Relaxed structures: P-3m1 Ta2C(0001) on Pbcn Mo2C(010)

6 cells of Ta2C(0001) on 2 of Mo2C(010), with [1-100] along [001]; the film is strained by +1.4% and −3.1% in the plane and +0.8% along its normal. The learned potential PET-MAD placed the film on the substrate, for up to three pairs of terminations. DFT then relaxed up to 6 Å on each side of the interface, with the rest of the substrate held and the rest of the film rigid, and the same atoms of each slab alone.

The interface (34 C, 32 Mo and 36 Ta atoms), relaxed in r2SCAN+rVV10:
102
Lattice="0 5.2073 0 -9.4419 0 0 0 0 38.4" pbc="T T F"
C -7.083 3.9 6.617
C -2.362 3.9 6.617
Mo -5.833 0.239 6.95
Mo -1.112 0.239 6.95
Mo -8.335 2.352 6.952
Mo -3.614 2.352 6.952
C -7.082 1.297 8.148
C -2.361 1.297 8.148
Mo -5.819 3.008 8.164
Mo -1.098 3.008 8.164
Mo -8.344 4.793 8.164
Mo -3.623 4.793 8.164
Mo -5.933 0.425 9.74
Mo -1.212 0.425 9.74
Mo -8.231 2.175 9.739
Mo -3.51 2.175 9.739
C -4.721 3.903 9.749
C 0 3.903 9.749
C -4.721 1.301 11.208
C 0 1.301 11.208
Mo -5.929 3.016 11.206
Mo -1.208 3.016 11.206
Mo -8.236 4.793 11.209
Mo -3.515 4.793 11.209
C -7.097 3.906 12.747
Mo -5.876 0.413 12.763
Mo -1.152 0.426 12.756
Mo -8.299 2.176 12.767
Mo -3.57 2.181 12.764
C -2.347 3.896 12.753
Mo -5.856 2.997 14.154
Mo -1.104 3.001 14.184
Mo -8.336 4.801 14.181
Mo -3.586 4.809 14.159
C -7.106 1.31 14.26
C -2.322 1.284 14.27
Mo -5.954 0.354 15.741
Mo -3.509 2.201 15.746
C -4.728 3.886 15.755
C -0.001 3.924 15.754
Mo -1.191 0.513 15.899
Mo -8.258 2.139 15.859
Mo -5.974 2.838 17.048
Mo -3.443 4.882 17.021
Mo -1.305 3.074 17.093
Mo -8.198 4.825 17.12
C -4.703 1.259 17.205
C -9.401 1.416 17.606
Ta -1.519 0.816 19.151
Ta -4.8 0.904 19.318
Ta -3.166 3.459 19.33
Ta -7.921 0.932 19.441
Ta -9.415 3.441 19.408
Ta -6.369 3.568 19.502
C -3.178 1.693 20.541
C -1.599 4.316 20.579
C -4.734 4.356 20.641
C -0.069 1.714 20.667
C -6.32 1.778 20.698
C -7.929 4.384 20.727
Ta -1.637 2.562 21.841
Ta -3.166 5.191 21.833
Ta -6.314 0.017 21.926
Ta -7.914 2.597 21.933
Ta -4.732 2.6 21.885
Ta -0.072 5.183 21.901
Ta -7.906 0.813 24.336
Ta -4.759 0.813 24.336
Ta -1.611 0.813 24.336
Ta -6.332 3.417 24.336
Ta -3.185 3.417 24.336
Ta -0.038 3.417 24.336
C -6.333 1.678 25.601
C -3.186 1.678 25.601
C -0.038 1.678 25.601
C -7.907 4.282 25.601
C -4.759 4.282 25.601
C -1.612 4.282 25.601
Ta -7.907 2.543 26.867
Ta -4.76 2.543 26.867
Ta -1.612 2.543 26.867
Ta -6.333 5.146 26.867
Ta -3.186 5.146 26.867
Ta -0.039 5.146 26.867
Ta -7.905 0.753 29.287
Ta -4.758 0.753 29.287
Ta -1.611 0.753 29.287
Ta -6.332 3.357 29.287
Ta -3.184 3.357 29.287
Ta -0.037 3.357 29.287
C -6.332 1.617 30.553
C -3.185 1.617 30.553
C -0.037 1.617 30.553
C -7.906 4.22 30.553
C -4.758 4.22 30.553
C -1.611 4.22 30.553
Ta -7.908 2.488 31.831
Ta -4.761 2.488 31.831
Ta -1.613 2.488 31.831
Ta -6.334 5.091 31.831
Ta -3.187 5.091 31.831
Ta -0.04 5.091 31.831

The strained slab of P-3m1 Ta2C(0001) alone (18 C and 36 Ta atoms), relaxed in r2SCAN+rVV10:
54
Lattice="0 5.2073 0 -9.4419 0 0 0 0 25.6" pbc="T T F"
Ta -7.895 0.892 6.59
Ta -4.747 0.892 6.59
Ta -1.6 0.892 6.59
Ta -6.321 3.495 6.59
Ta -3.174 3.495 6.59
Ta -0.026 3.495 6.59
C -6.321 1.745 7.825
C -3.174 1.745 7.825
C -0.027 1.745 7.825
C -7.895 4.349 7.825
C -4.747 4.349 7.825
C -1.6 4.349 7.825
Ta -7.895 2.599 9.075
Ta -4.748 2.598 9.075
Ta -1.6 2.599 9.075
Ta -6.321 5.202 9.075
Ta -3.174 5.202 9.075
Ta -0.027 5.202 9.075
Ta -7.894 0.815 11.535
Ta -4.747 0.815 11.535
Ta -1.6 0.815 11.535
Ta -6.321 3.419 11.535
Ta -3.174 3.419 11.535
Ta -0.026 3.419 11.535
C -6.321 1.68 12.8
C -3.174 1.68 12.8
C -0.027 1.68 12.8
C -7.895 4.284 12.8
C -4.748 4.284 12.8
C -1.6 4.284 12.8
Ta -7.895 2.545 14.066
Ta -4.748 2.545 14.066
Ta -1.601 2.545 14.066
Ta -6.322 5.149 14.066
Ta -3.174 5.149 14.066
Ta -0.027 5.149 14.066
Ta -7.894 0.755 16.486
Ta -4.746 0.755 16.486
Ta -1.599 0.755 16.486
Ta -6.32 3.359 16.486
Ta -3.173 3.359 16.486
Ta -0.025 3.359 16.486
C -6.32 1.619 17.752
C -3.173 1.619 17.752
C -0.026 1.619 17.752
C -7.894 4.223 17.752
C -4.747 4.223 17.752
C -1.599 4.223 17.752
Ta -7.896 2.49 19.03
Ta -4.749 2.49 19.03
Ta -1.602 2.49 19.03
Ta -6.323 5.094 19.03
Ta -3.175 5.094 19.03
Ta -0.028 5.094 19.03
